Relaxed surfaces of Ni5Cu3W (Pmm2)

Miller indices refer to the conventional cell with roughly a = 3.5 Å, b = 7.6 Å, c = 7.6 Å. A slab's termination, or an adsorbate's site, needn't be the most stable one. Unless it was free, the lattice is the bulk crystal's, which may come from another functional.

A (001) slab with CO added as an adsorbate (CCu12Ni20OW4), relaxed in RPBE with the first 18 atoms held:
38
Lattice="7.1794 0 0 0 7.7596 0 0 0 21.2495" pbc="T T F"
Cu 1.795 1.281 6.224
Cu 5.385 1.281 6.224
Cu 1.795 3.88 6.155
Cu 5.385 3.88 6.155
Cu 1.795 6.479 6.224
Cu 5.385 6.479 6.224
Ni 0 2.583 7.447
Ni 3.59 2.583 7.447
Ni 0 5.177 7.447
Ni 3.59 5.177 7.447
Ni 0 0 7.474
Ni 3.59 0 7.474
Ni 1.795 1.295 8.746
Ni 5.385 1.295 8.746
W 1.795 3.88 8.73
W 5.385 3.88 8.73
Ni 1.795 6.465 8.746
Ni 5.385 6.465 8.746
Ni 0 2.592 10.026
Ni 3.59 2.593 10.033
Ni 0 5.167 10.026
Ni 3.59 5.166 10.033
W 0 0 10.094
W 3.59 0 10.102
Ni 1.804 1.277 11.325
Ni 5.375 1.277 11.325
Ni 1.804 6.482 11.325
Ni 5.375 6.482 11.325
Cu 1.8 3.879 11.417
Cu 5.379 3.879 11.417
Ni -0.001 0 12.504
Cu 0 2.536 12.585
Cu 3.59 2.534 12.605
Cu 0 5.223 12.585
Cu 3.59 5.224 12.605
Ni 3.589 0 12.681
C 3.571 0.001 14.478
O 3.556 0.004 15.638

A (001) slab with CO added as an adsorbate (CCu12Ni20OW4), relaxed in RPBE with the first 18 atoms held:
38
Lattice="7.1794 0 0 0 7.7596 0 0 0 21.2495" pbc="T T F"
Cu 1.795 1.281 6.224
Cu 5.385 1.281 6.224
Cu 1.795 3.88 6.155
Cu 5.385 3.88 6.155
Cu 1.795 6.479 6.224
Cu 5.385 6.479 6.224
Ni 0 2.583 7.447
Ni 3.59 2.583 7.447
Ni 0 5.177 7.447
Ni 3.59 5.177 7.447
Ni 0 0 7.474
Ni 3.59 0 7.474
Ni 1.795 1.295 8.746
Ni 5.385 1.295 8.746
W 1.795 3.88 8.73
W 5.385 3.88 8.73
Ni 1.795 6.465 8.746
Ni 5.385 6.465 8.746
Ni 0.025 2.584 10.029
Ni 3.565 2.584 10.027
Ni 0.025 5.177 10.029
Ni 3.565 5.176 10.027
W 3.594 0 10.059
W 7.17 0 10.058
Ni 5.382 1.292 11.286
Ni 5.382 6.469 11.286
Cu 1.793 3.88 11.44
Cu 5.382 3.88 11.36
Ni 1.795 1.271 11.451
Ni 1.795 6.49 11.451
Ni 3.665 0 12.514
Ni 7.105 0 12.51
Cu 3.657 2.577 12.583
Cu 7.108 2.577 12.582
Cu 3.657 5.184 12.582
Cu 7.108 5.184 12.582
C 1.796 0 13.118
O 1.771 0 14.341
